Relaxed point defects in Ca2Ge (Pnma)

Each is one defect in a periodic cell, named by the atoms that it adds and removes. Nearby atoms may have rearranged, and its site needn't be the most stable one. Unless it was free, the lattice is the bulk crystal's, which may come from another functional.

One Ge vacancy (Ca32Ge15, charge -2), relaxed in r2SCAN+rVV10:
47
Lattice="-7.6041 0 8.9833 -7.6041 0 -8.9833 -7.6041 -9.6386 0" pbc="T T T"
Ca -12.538 -6.014 -8.3
Ca -15.032 -8.452 -7.417
Ca -11.256 -3.445 -6.127
Ge -5.664 -1.221 -5.484
Ge -13.265 -6.013 -5.429
Ca -8.652 -1.156 -5.188
Ca -14.029 -3.6 -3.804
Ca -6.447 -3.625 -3.8
Ca -13.786 -8.425 -3.598
Ge -16.982 -8.461 -3.521
Ge -9.478 -3.519 -3.543
Ca -11.496 -5.834 -2.957
Ca -3.908 -1.376 -2.988
Ca -11.558 -1.159 -2.885
Ca -7.812 -1.322 -1.694
Ca -15.414 -5.891 -1.649
Ca -7.737 -6.026 -1.543
Ge -20.843 -8.444 -0.947
Ge -13.252 -3.626 -0.915
Ge -5.685 -3.638 -0.942
Ca -17.78 -8.418 -0.69
Ca -10.442 -8.429 -0.68
Ca -10.239 -3.65 -0.643
Ca -12.639 -6.209 0.584
Ca -5.099 -1.051 0.582
Ca -12.486 -1.215 0.664
Ge -17.107 -6.01 0.92
Ge -9.434 -1.191 0.888
Ge -1.978 -1.181 0.943
Ge -9.521 -6.048 0.986
Ca -15.024 -3.612 1.57
Ca -7.436 -3.619 1.596
Ca -15.056 -8.415 1.703
Ca -18.892 -8.424 2.875
Ca -11.272 -8.447 2.901
Ca -11.278 -3.789 2.859
Ge -13.403 -6.051 3.555
Ge -5.803 -1.176 3.558
Ca -8.668 -6.087 3.836
Ca -16.438 -5.977 3.817
Ca -8.837 -1.237 3.8
Ca -14.146 -8.428 5.194
Ge -17.208 -8.43 5.405
Ge -9.456 -3.687 5.449
Ca -11.599 -6.064 6.092
Ca -7.744 -1.239 7.453
Ca -10.297 -3.601 8.328

One Ge vacancy (Ca32Ge15, charge +1, atomic moments summing to 0.3 μB), loosely relaxed in r2SCAN+rVV10:
47
Lattice="-7.6041 0 8.9833 -7.6041 0 -8.9833 -7.6041 -9.6386 0" pbc="T T T"
Ca -12.557 -6 -8.306
Ca -15.035 -8.433 -7.385
Ca -11.269 -3.493 -6.103
Ge -13.295 -6.006 -5.437
Ge -5.689 -1.202 -5.421
Ca -8.707 -1.18 -5.188
Ca -14.03 -3.605 -3.825
Ca -6.406 -3.629 -3.826
Ca -13.897 -8.415 -3.732
Ge -9.453 -3.574 -3.553
Ge -16.967 -8.446 -3.511
Ca -11.481 -5.882 -2.975
Ca -3.867 -1.343 -2.973
Ca -11.546 -1.183 -2.916
Ca -15.465 -5.897 -1.694
Ca -7.875 -1.332 -1.698
Ca -7.744 -5.996 -1.576
Ge -20.873 -8.434 -0.93
Ge -13.279 -3.668 -0.931
Ge -5.678 -3.542 -0.913
Ca -17.81 -8.44 -0.679
Ca -10.256 -8.429 -0.661
Ca -10.264 -3.642 -0.655
Ca -12.627 -6.183 0.649
Ca -12.55 -1.227 0.687
Ca -5.035 -1.052 0.657
Ge -17.1 -6.04 0.904
Ge -9.556 -6.04 0.944
Ge -9.483 -1.207 0.904
Ge -1.956 -1.202 0.94
Ca -15.034 -3.652 1.592
Ca -7.437 -3.585 1.604
Ca -15.073 -8.437 1.728
Ca -18.874 -8.414 2.877
Ca -11.259 -8.439 2.927
Ca -11.272 -3.734 2.876
Ge -13.372 -6.045 3.564
Ge -5.783 -1.175 3.562
Ca -8.716 -6.061 3.8
Ca -16.407 -6 3.807
Ca -8.82 -1.23 3.809
Ca -14.111 -8.438 5.194
Ge -17.168 -8.435 5.429
Ge -9.469 -3.677 5.437
Ca -11.551 -6.07 6.075
Ca -7.754 -1.233 7.406
Ca -10.274 -3.591 8.326

One interstitial Ge atom (Ca32Ge17, charge +2), relaxed in r2SCAN+rVV10:
49
Lattice="-7.6041 0 8.9833 -7.6041 0 -8.9833 -7.6041 -9.6386 0" pbc="T T T"
Ca -12.449 -5.946 -8.352
Ca -14.924 -8.005 -7.332
Ca -11.281 -3.624 -6.04
Ge -5.916 -1.202 -5.616
Ge -13.337 -6.035 -5.464
Ca -8.905 -1.21 -5.065
Ca -14.087 -8.438 -3.841
Ca -14.034 -3.64 -3.829
Ca -6.464 -3.627 -3.841
Ge -17.096 -8.403 -3.554
Ge -9.477 -3.665 -3.536
Ca -11.558 -6.106 -2.919
Ca -11.572 -1.203 -2.885
Ca -3.976 -1.224 -2.877
Ca -15.334 -6.067 -1.624
Ca -7.741 -5.999 -1.602
Ca -7.767 -1.226 -1.604
Ge -13.239 -8.474 -0.99
Ge -13.271 -3.657 -0.953
Ge -5.614 -3.59 -0.997
Ge -20.831 -8.349 -0.95
Ca -10.174 -8.459 -0.689
Ca -17.793 -8.423 -0.707
Ca -10.23 -3.638 -0.708
Ca -12.493 -6.106 0.612
Ca -12.404 -1.191 0.555
Ca -5.158 -1.222 0.707
Ge -17.099 -6.057 0.938
Ge -9.534 -6.022 0.925
Ge -9.448 -1.224 0.916
Ge -2.254 -1.232 1.089
Ge -15.085 -1.203 1.187
Ca -15.047 -8.392 1.599
Ca -7.463 -3.682 1.583
Ca -14.919 -4.044 1.663
Ca -18.834 -8.431 2.827
Ca -11.226 -3.631 2.803
Ca -11.283 -8.414 2.915
Ge -13.337 -6.022 3.501
Ge -5.711 -1.198 3.618
Ca -8.72 -1.209 3.782
Ca -16.431 -6.073 3.859
Ca -8.833 -5.989 3.854
Ca -14.025 -8.405 5.165
Ge -17.104 -8.504 5.411
Ge -9.514 -3.572 5.389
Ca -11.561 -5.974 6.071
Ca -7.64 -1.197 7.285
Ca -10.131 -3.618 8.29

One interstitial Ge atom (Ca32Ge17, charge -2), relaxed in r2SCAN+rVV10:
49
Lattice="-7.6041 0 8.9833 -7.6041 0 -8.9833 -7.6041 -9.6386 0" pbc="T T T"
Ca -12.582 -6.051 -8.311
Ca -14.961 -8.428 -7.266
Ca -11.242 -3.567 -6.21
Ge -13.386 -6.088 -5.453
Ge -5.754 -1.162 -5.446
Ca -8.775 -1.223 -5.196
Ca -13.927 -3.684 -3.871
Ca -6.32 -3.57 -3.876
Ge -17.289 -8.455 -3.677
Ca -14.235 -8.445 -3.66
Ge -9.431 -3.61 -3.544
Ca -11.402 -6.112 -3.088
Ca -3.807 -1.159 -3.043
Ca -11.507 -1.233 -2.91
Ca -7.64 -5.88 -1.661
Ge -12.244 -8.437 -1.579
Ca -15.463 -5.814 -1.568
Ca -7.866 -1.444 -1.576
Ge -13.276 -3.65 -0.957
Ge -5.661 -3.58 -0.954
Ge -20.889 -8.429 -0.931
Ca -9.611 -8.442 -0.788
Ca -17.571 -8.445 -0.672
Ca -10.322 -3.72 -0.67
Ge -14.51 -8.453 -0.639
Ca -12.595 -6.294 0.454
Ca -4.992 -0.95 0.463
Ca -12.594 -1.189 0.661
Ge -9.454 -6.028 0.934
Ge -1.824 -1.224 0.928
Ge -17.252 -5.895 0.997
Ge -9.659 -1.365 0.992
Ca -15.015 -3.648 1.558
Ca -7.41 -3.602 1.563
Ca -15.253 -8.459 2.007
Ca -11.178 -8.438 2.722
Ca -11.247 -3.674 2.767
Ca -18.911 -8.449 2.965
Ge -13.261 -5.989 3.484
Ge -5.674 -1.261 3.475
Ca -8.794 -6.023 3.793
Ca -16.283 -5.935 3.791
Ca -8.715 -1.32 3.796
Ca -13.811 -8.45 5.15
Ge -16.79 -8.442 5.178
Ge -9.432 -3.648 5.457
Ca -11.517 -6.025 6.083
Ca -7.651 -1.366 7.314
Ca -10.309 -3.533 8.329

One interstitial Ge atom (Ca32Ge17, charge +1, atomic moments summing to 0.4 μB), relaxed in r2SCAN+rVV10:
49
Lattice="-7.6041 0 8.9833 -7.6041 0 -8.9833 -7.6041 -9.6386 0" pbc="T T T"
Ca -12.45 -5.954 -8.362
Ge -7.512 -1.2 -7.724
Ca -14.91 -8.03 -7.366
Ca -11.282 -3.612 -6.046
Ge -5.863 -1.194 -5.567
Ge -13.339 -6.016 -5.473
Ca -8.892 -1.208 -5.049
Ca -14.077 -8.421 -3.844
Ca -14.051 -3.633 -3.825
Ca -6.45 -3.638 -3.849
Ge -17.086 -8.403 -3.558
Ge -9.461 -3.662 -3.549
Ca -11.561 -6.076 -2.916
Ca -11.568 -1.214 -2.892
Ca -3.985 -1.217 -2.901
Ca -15.328 -6.051 -1.615
Ca -7.73 -6.009 -1.601
Ca -7.756 -1.226 -1.615
Ge -13.252 -8.471 -0.994
Ge -20.805 -8.336 -0.982
Ge -13.223 -3.69 -0.993
Ge -5.633 -3.595 -1
Ca -10.177 -8.476 -0.674
Ca -17.796 -8.425 -0.711
Ca -10.216 -3.64 -0.717
Ca -12.481 -6.101 0.608
Ca -12.438 -1.2 0.563
Ca -5.149 -1.218 0.706
Ge -17.099 -6.053 0.933
Ge -9.522 -6.022 0.927
Ge -9.458 -1.226 0.916
Ge -2.311 -1.23 1.126
Ca -15.052 -8.385 1.592
Ca -14.918 -4.014 1.617
Ca -7.457 -3.685 1.583
Ca -18.84 -8.421 2.83
Ca -11.239 -3.636 2.814
Ca -11.279 -8.435 2.912
Ge -13.339 -6.036 3.496
Ge -5.729 -1.202 3.614
Ca -16.427 -6.063 3.846
Ca -8.831 -5.998 3.842
Ca -8.731 -1.208 3.794
Ca -14.027 -8.417 5.166
Ge -17.108 -8.493 5.413
Ge -9.519 -3.583 5.392
Ca -11.561 -5.996 6.067
Ca -7.636 -1.209 7.352
Ca -10.167 -3.596 8.3

One interstitial Ge atom (Ca32Ge17, charge -1, atomic moments summing to 0.5 μB), relaxed in r2SCAN+rVV10:
49
Lattice="-7.6041 0 8.9833 -7.6041 0 -8.9833 -7.6041 -9.6386 0" pbc="T T T"
Ca -12.578 -6.043 -8.313
Ca -14.956 -8.434 -7.285
Ca -11.238 -3.565 -6.198
Ge -13.356 -6.084 -5.445
Ge -5.73 -1.166 -5.442
Ca -8.762 -1.229 -5.196
Ca -13.93 -3.668 -3.885
Ca -6.318 -3.586 -3.883
Ca -14.16 -8.446 -3.743
Ge -17.212 -8.459 -3.638
Ge -9.429 -3.609 -3.541
Ca -11.405 -6.07 -3.043
Ca -3.804 -1.192 -3.012
Ca -11.515 -1.226 -2.904
Ca -7.642 -5.884 -1.658
Ca -15.477 -5.784 -1.606
Ca -7.874 -1.47 -1.611
Ge -12.274 -8.437 -1.467
Ge -13.273 -3.644 -0.97
Ge -5.665 -3.59 -0.959
Ge -20.879 -8.431 -0.934
Ca -9.612 -8.442 -0.794
Ge -14.549 -8.45 -0.715
Ca -17.599 -8.444 -0.661
Ca -10.315 -3.71 -0.662
Ca -12.611 -6.227 0.482
Ca -5.015 -1.016 0.489
Ca -12.583 -1.199 0.661
Ge -9.465 -6.042 0.936
Ge -1.845 -1.216 0.929
Ge -17.234 -5.905 0.992
Ge -9.633 -1.355 0.987
Ca -15.021 -3.636 1.56
Ca -7.418 -3.616 1.565
Ca -15.242 -8.443 1.971
Ca -11.16 -8.443 2.747
Ca -11.242 -3.678 2.786
Ca -18.883 -8.439 2.9
Ge -13.273 -6.015 3.484
Ge -5.674 -1.231 3.477
Ca -8.777 -6.022 3.794
Ca -16.305 -5.936 3.793
Ca -8.723 -1.316 3.791
Ge -16.857 -8.448 5.195
Ca -13.86 -8.45 5.155
Ge -9.434 -3.649 5.452
Ca -11.519 -6.038 6.087
Ca -7.651 -1.364 7.316
Ca -10.313 -3.541 8.329

Ge in place of one Ca atom (Ca31Ge17, charge -2), loosely relaxed in r2SCAN+rVV10:
48
Lattice="-7.6041 0 8.9833 -7.6041 0 -8.9833 -7.6041 -9.6386 0" pbc="T T T"
Ca -12.555 -5.95 -8.347
Ca -14.941 -8.445 -7.399
Ca -11.173 -3.529 -6.084
Ge -13.214 -5.99 -5.503
Ge -5.651 -1.219 -5.532
Ca -8.639 -1.013 -5.161
Ge -14.205 -8.454 -4.466
Ca -13.976 -3.652 -3.795
Ca -6.36 -3.573 -3.814
Ge -9.384 -3.496 -3.615
Ge -17.214 -8.456 -3.367
Ca -11.863 -6.493 -2.907
Ca -11.524 -1.179 -2.911
Ca -4.306 -0.719 -2.918
Ca -15.331 -6.301 -1.676
Ca -7.739 -0.94 -1.672
Ca -7.743 -6.002 -1.62
Ge -20.918 -8.431 -0.932
Ge -13.289 -3.663 -0.93
Ge -5.698 -3.573 -0.947
Ca -10.218 -3.664 -0.787
Ge -13.171 -8.427 -0.706
Ca -10.146 -8.437 -0.554
Ca -17.946 -8.435 -0.529
Ca -12.536 -1.283 0.621
Ca -12.577 -5.996 0.728
Ca -4.974 -1.237 0.719
Ge -17.118 -5.993 0.92
Ge -9.518 -1.252 0.936
Ge -9.502 -5.998 0.981
Ge -1.905 -1.258 0.97
Ca -15.101 -3.611 1.623
Ca -7.49 -3.618 1.63
Ca -15.045 -8.427 1.661
Ca -18.918 -8.43 2.937
Ca -11.324 -8.425 2.897
Ca -11.164 -3.706 2.894
Ge -13.395 -6.04 3.613
Ge -5.777 -1.203 3.601
Ca -8.602 -6.247 3.829
Ca -16.473 -5.996 3.864
Ca -8.857 -1.24 3.868
Ca -14.059 -8.444 5.205
Ge -9.387 -3.76 5.35
Ge -17.078 -8.45 5.481
Ca -11.511 -6.067 6.059
Ca -7.741 -1.229 7.381
Ca -10.231 -3.57 8.18

Ge in place of one Ca atom (Ca31Ge17, charge -4), relaxed in r2SCAN+rVV10:
48
Lattice="-7.6041 0 8.9833 -7.6041 0 -8.9833 -7.6041 -9.6386 0" pbc="T T T"
Ca -12.541 -6.109 -8.227
Ge -15.577 -9.304 -7.953
Ca -11.287 -3.396 -6.044
Ca -8.357 -0.984 -5.36
Ge -13.064 -5.888 -5.274
Ca -13.662 -8.446 -3.763
Ca -14.112 -3.54 -3.768
Ca -6.365 -3.723 -3.691
Ge -9.413 -3.35 -3.571
Ge -16.843 -8.448 -3.543
Ge -9.555 -8.363 -3.417
Ca -11.521 -0.997 -2.928
Ca -11.461 -5.796 -2.733
Ca -3.884 -1.357 -2.61
Ca -15.379 -6.04 -1.849
Ca -7.773 -1.157 -1.749
Ca -7.743 -6.322 -1.258
Ge -20.535 -8.314 -1.205
Ge -13.338 -3.447 -0.908
Ge -13.384 -8.384 -0.84
Ge -5.788 -3.689 -0.78
Ca -10.313 -3.375 -0.673
Ca -17.675 -8.403 -0.636
Ca -10.334 -8.389 -0.507
Ca -12.778 -5.923 0.673
Ca -5.311 -1.212 0.711
Ge -9.857 -5.75 0.879
Ge -2.368 -1.38 0.926
Ca -12.778 -0.919 0.852
Ge -17.052 -6.019 0.995
Ge -9.492 -1.124 1.012
Ca -15.168 -3.487 1.515
Ca -15.09 -8.359 1.729
Ca -7.615 -3.613 1.705
Ca -11.262 -8.568 2.833
Ca -11.233 -3.795 2.938
Ca -18.748 -8.365 2.962
Ca -8.24 -6.871 3.056
Ge -13.428 -6.063 3.551
Ge -5.896 -1.136 3.618
Ge -12.925 -1.342 3.836
Ca -16.466 -5.874 3.9
Ca -9.01 -1.227 3.936
Ca -14.166 -8.379 5.162
Ge -9.459 -3.803 5.43
Ca -11.355 -6.257 5.873
Ca -7.757 -1.027 7.519
Ca -10.328 -3.787 8.283

Ge in place of one Ca atom (Ca31Ge17, charge -6), loosely relaxed in r2SCAN+rVV10:
48
Lattice="-7.6041 0 8.9833 -7.6041 0 -8.9833 -7.6041 -9.6386 0" pbc="T T T"
Ca -12.382 -5.898 -8.393
Ca -15.025 -8.425 -7.438
Ca -11.097 -3.295 -6.088
Ca -11.89 -8.44 -5.74
Ge -13.018 -5.564 -5.703
Ca -15.847 -6.38 -4.98
Ca -8.298 -0.84 -5.009
Ca -6.406 -3.662 -3.843
Ca -13.988 -3.565 -3.814
Ge -14.144 -8.473 -3.696
Ge -9.356 -3.404 -3.622
Ge -17.494 -8.418 -3.409
Ca -12.103 -6.472 -2.975
Ca -11.509 -1.153 -2.95
Ca -4.453 -0.808 -2.96
Ca -7.784 -0.977 -1.68
Ca -15.377 -6.252 -1.642
Ca -7.721 -6.071 -1.579
Ge -13.269 -3.682 -0.964
Ge -5.622 -3.576 -1.014
Ge -20.915 -8.441 -0.857
Ge -13.275 -8.439 -0.764
Ca -10.2 -3.734 -0.813
Ca -10.299 -8.429 -0.572
Ca -17.913 -8.424 -0.488
Ca -12.38 -1.325 0.598
Ca -12.631 -6.045 0.741
Ca -5.062 -1.207 0.717
Ge -16.984 -5.92 0.855
Ge -9.389 -1.318 0.855
Ge -9.479 -6.042 1.039
Ge -1.906 -1.191 1.037
Ca -15.041 -8.417 1.728
Ca -7.385 -3.685 1.686
Ca -14.987 -3.567 1.684
Ca -11.104 -3.897 2.891
Ca -11.295 -8.426 2.953
Ge -13.08 -1.629 3.284
Ge -13.491 -6.088 3.585
Ge -5.882 -1.13 3.588
Ca -16.684 -6.008 3.843
Ca -9.022 -1.211 3.836
Ca -14.024 -8.431 5.23
Ge -9.344 -3.805 5.338
Ge -17.12 -8.438 5.511
Ca -11.518 -6.033 6.02
Ca -7.724 -1.152 7.423
Ca -10.166 -3.512 8.174

Ge in place of one Ca atom (Ca31Ge17, charge -1, atomic moments summing to 0.4 μB), relaxed in r2SCAN+rVV10:
48
Lattice="-7.6041 0 8.9833 -7.6041 0 -8.9833 -7.6041 -9.6386 0" pbc="T T T"
Ca -12.574 -5.971 -8.328
Ca -14.954 -8.445 -7.353
Ca -11.187 -3.561 -6.091
Ge -13.324 -6.079 -5.458
Ge -5.734 -1.135 -5.507
Ca -8.698 -1.105 -5.169
Ge -14.198 -8.447 -4.243
Ca -14.001 -3.647 -3.8
Ca -6.37 -3.576 -3.821
Ge -9.413 -3.549 -3.61
Ge -17.072 -8.451 -3.44
Ca -11.804 -6.435 -2.894
Ca -11.512 -1.206 -2.902
Ca -4.228 -0.786 -2.912
Ca -15.299 -6.253 -1.676
Ca -7.716 -0.996 -1.676
Ca -7.743 -6.001 -1.628
Ge -5.69 -3.589 -0.952
Ge -20.88 -8.427 -0.944
Ge -13.291 -3.658 -0.929
Ge -13.184 -8.43 -0.769
Ca -10.229 -3.667 -0.777
Ca -17.895 -8.431 -0.558
Ca -10.153 -8.437 -0.563
Ca -12.55 -1.255 0.629
Ca -12.575 -6.016 0.722
Ca -4.969 -1.23 0.71
Ge -17.13 -5.997 0.926
Ge -9.522 -1.25 0.922
Ge -9.503 -6.003 0.965
Ge -1.909 -1.249 0.967
Ca -15.038 -8.435 1.642
Ca -15.104 -3.624 1.595
Ca -7.499 -3.606 1.59
Ca -18.93 -8.428 2.947
Ca -11.303 -8.436 2.877
Ca -11.189 -3.67 2.873
Ge -13.355 -6.034 3.617
Ge -5.746 -1.206 3.597
Ca -8.691 -6.14 3.813
Ca -16.426 -6.017 3.849
Ca -8.829 -1.221 3.848
Ca -14.058 -8.44 5.193
Ge -9.432 -3.697 5.363
Ge -17.068 -8.448 5.475
Ca -11.522 -6.037 6.081
Ca -7.757 -1.225 7.372
Ca -10.234 -3.576 8.204

Ca in place of one Ge atom (Ca33Ge15, charge +2, atomic moments summing to 0.6 μB), relaxed in r2SCAN+rVV10:
48
Lattice="-7.6041 0 8.9833 -7.6041 0 -8.9833 -7.6041 -9.6386 0" pbc="T T T"
Ca -12.415 -6.028 -8.315
Ca -15.079 -8.443 -7.532
Ca -11.249 -3.418 -6.048
Ge -13.231 -5.9 -5.529
Ca -8.639 -1.149 -5.169
Ca -13.738 -8.428 -4.06
Ca -6.364 -3.718 -3.875
Ca -13.975 -3.516 -3.879
Ge -9.474 -3.579 -3.548
Ge -16.729 -8.441 -3.411
Ca -11.57 -5.874 -2.952
Ca -3.976 -1.345 -2.951
Ca -11.515 -1.174 -2.854
Ca -15.453 -5.494 -1.796
Ca -7.839 -1.728 -1.811
Ca -7.758 -6.039 -1.551
Ca -14.573 -8.438 -1.016
Ge -5.648 -3.703 -0.961
Ge -13.243 -3.519 -0.961
Ge -20.791 -8.429 -0.899
Ca -17.831 -8.435 -0.688
Ca -10.437 -8.435 -0.707
Ca -10.278 -3.662 -0.622
Ca -12.732 -6.033 0.709
Ca -12.399 -1.199 0.667
Ca -5.139 -1.209 0.713
Ge -16.852 -6.107 0.823
Ge -9.212 -1.13 0.815
Ge -9.628 -6.084 0.971
Ge -2.03 -1.162 0.971
Ca -7.41 -3.736 1.57
Ca -15.004 -3.503 1.574
Ca -15.032 -8.433 2.185
Ca -18.752 -8.417 2.793
Ca -11.25 -8.434 2.917
Ca -11.26 -3.821 2.937
Ge -13.229 -1.314 3.45
Ge -13.339 -6.119 3.64
Ge -5.738 -1.101 3.642
Ca -8.645 -6.084 3.815
Ca -16.441 -5.934 3.817
Ca -8.85 -1.291 3.816
Ca -14.085 -8.436 5.331
Ge -17.16 -8.437 5.401
Ge -9.484 -3.661 5.437
Ca -11.514 -6.064 6.131
Ca -7.762 -1.186 7.427
Ca -10.294 -3.559 8.357

Ca in place of one Ge atom (Ca33Ge15, charge +4), relaxed in r2SCAN+rVV10:
48
Lattice="-7.6041 0 8.9833 -7.6041 0 -8.9833 -7.6041 -9.6386 0" pbc="T T T"
Ca -12.468 -5.998 -8.309
Ca -15.055 -8.432 -7.481
Ca -11.236 -3.402 -6.044
Ge -13.216 -5.917 -5.493
Ca -8.611 -1.165 -5.192
Ca -13.721 -8.431 -4.029
Ca -6.333 -3.73 -3.9
Ca -13.972 -3.507 -3.907
Ge -9.45 -3.578 -3.56
Ge -16.718 -8.444 -3.397
Ca -11.484 -5.843 -2.977
Ca -3.886 -1.38 -2.96
Ca -11.498 -1.206 -2.89
Ca -15.48 -5.467 -1.826
Ca -7.867 -1.757 -1.845
Ca -7.741 -6 -1.556
Ge -13.228 -3.582 -0.996
Ge -5.626 -3.627 -0.966
Ge -20.891 -8.433 -0.872
Ca -14.977 -8.436 -0.885
Ca -18.016 -8.439 -0.706
Ca -10.235 -8.426 -0.715
Ca -10.273 -3.65 -0.609
Ca -12.672 -6.028 0.711
Ca -12.449 -1.228 0.685
Ca -5.082 -1.204 0.723
Ge -16.849 -6.164 0.785
Ge -9.221 -1.081 0.772
Ge -9.613 -6.064 0.973
Ge -2.01 -1.168 0.971
Ca -7.414 -3.662 1.562
Ca -15.015 -3.567 1.556
Ca -15.078 -8.435 2.274
Ca -18.77 -8.404 2.787
Ca -11.24 -3.84 2.938
Ca -11.185 -8.437 2.99
Ge -13.201 -1.301 3.5
Ge -13.328 -6.144 3.604
Ge -5.743 -1.084 3.598
Ca -8.624 -6.071 3.799
Ca -16.451 -5.927 3.8
Ca -8.889 -1.3 3.79
Ca -14.082 -8.443 5.35
Ge -17.155 -8.434 5.377
Ge -9.473 -3.665 5.433
Ca -11.493 -6.046 6.11
Ca -7.752 -1.229 7.417
Ca -10.278 -3.573 8.377

Ca in place of one Ge atom (Ca33Ge15, charge +3, atomic moments summing to 0.3 μB), relaxed in r2SCAN+rVV10:
48
Lattice="-7.6041 0 8.9833 -7.6041 0 -8.9833 -7.6041 -9.6386 0" pbc="T T T"
Ca -12.436 -6.002 -8.318
Ca -15.061 -8.427 -7.485
Ca -11.25 -3.408 -6.047
Ge -13.226 -5.9 -5.52
Ca -8.618 -1.16 -5.187
Ca -13.729 -8.41 -4.027
Ca -6.334 -3.721 -3.885
Ca -13.973 -3.508 -3.888
Ge -9.457 -3.58 -3.553
Ge -16.735 -8.447 -3.407
Ca -11.526 -5.852 -2.977
Ca -3.919 -1.364 -2.949
Ca -11.51 -1.207 -2.862
Ca -15.439 -5.488 -1.832
Ca -7.851 -1.752 -1.833
Ca -7.752 -6.009 -1.554
Ge -5.62 -3.648 -0.962
Ge -13.243 -3.536 -0.964
Ge -20.863 -8.42 -0.873
Ca -14.842 -8.439 -0.918
Ca -17.956 -8.439 -0.705
Ca -10.31 -8.443 -0.727
Ca -10.293 -3.661 -0.613
Ca -12.735 -6.072 0.672
Ca -12.44 -1.204 0.691
Ca -5.097 -1.203 0.724
Ge -16.826 -6.154 0.787
Ge -9.218 -1.1 0.782
Ge -9.636 -6.084 0.963
Ge -2.011 -1.161 0.972
Ca -7.406 -3.683 1.559
Ca -15 -3.561 1.567
Ca -15.06 -8.446 2.26
Ca -18.761 -8.405 2.788
Ca -11.261 -3.856 2.92
Ca -11.211 -8.429 2.959
Ge -13.212 -1.295 3.501
Ge -13.334 -6.124 3.613
Ge -5.739 -1.096 3.634
Ca -8.633 -6.076 3.796
Ca -16.444 -5.932 3.806
Ca -8.879 -1.301 3.799
Ca -14.077 -8.432 5.347
Ge -17.151 -8.435 5.38
Ge -9.48 -3.668 5.426
Ca -11.488 -6.043 6.111
Ca -7.742 -1.205 7.429
Ca -10.262 -3.566 8.37

Ca in place of one Ge atom (Ca33Ge15, charge +1, atomic moments summing to 0.3 μB), relaxed in r2SCAN+rVV10:
48
Lattice="-7.6041 0 8.9833 -7.6041 0 -8.9833 -7.6041 -9.6386 0" pbc="T T T"
Ca -12.414 -6.029 -8.319
Ca -15.1 -8.428 -7.555
Ca -11.24 -3.45 -6.057
Ge -13.245 -5.89 -5.541
Ca -8.66 -1.143 -5.163
Ca -13.769 -8.418 -4.107
Ca -6.36 -3.697 -3.852
Ca -13.97 -3.533 -3.859
Ge -9.48 -3.593 -3.538
Ge -16.74 -8.436 -3.409
Ca -11.581 -5.939 -2.963
Ca -3.982 -1.309 -2.963
Ca -11.518 -1.166 -2.84
Ca -15.46 -5.517 -1.766
Ca -7.861 -1.726 -1.775
Ca -7.764 -6.04 -1.557
Ca -14.401 -8.46 -1.067
Ge -5.643 -3.694 -0.95
Ge -20.77 -8.422 -0.908
Ge -13.268 -3.5 -0.944
Ca -17.778 -8.431 -0.672
Ca -10.494 -8.434 -0.708
Ca -10.317 -3.684 -0.625
Ca -12.757 -6.066 0.71
Ca -12.417 -1.184 0.67
Ca -5.126 -1.19 0.736
Ge -9.268 -1.171 0.843
Ge -16.895 -6.074 0.857
Ge -9.62 -6.078 0.967
Ge -2.012 -1.157 0.971
Ca -7.419 -3.749 1.562
Ca -15.01 -3.496 1.571
Ca -15.019 -8.444 2.143
Ca -18.729 -8.42 2.795
Ca -11.264 -8.424 2.869
Ca -11.259 -3.807 2.918
Ge -13.247 -1.322 3.446
Ge -13.33 -6.091 3.655
Ge -5.723 -1.117 3.667
Ca -8.667 -6.084 3.813
Ca -16.412 -5.946 3.823
Ca -8.819 -1.285 3.828
Ca -14.066 -8.429 5.316
Ge -17.121 -8.436 5.39
Ge -9.484 -3.661 5.436
Ca -11.515 -6.062 6.144
Ca -7.77 -1.173 7.418
Ca -10.286 -3.543 8.359
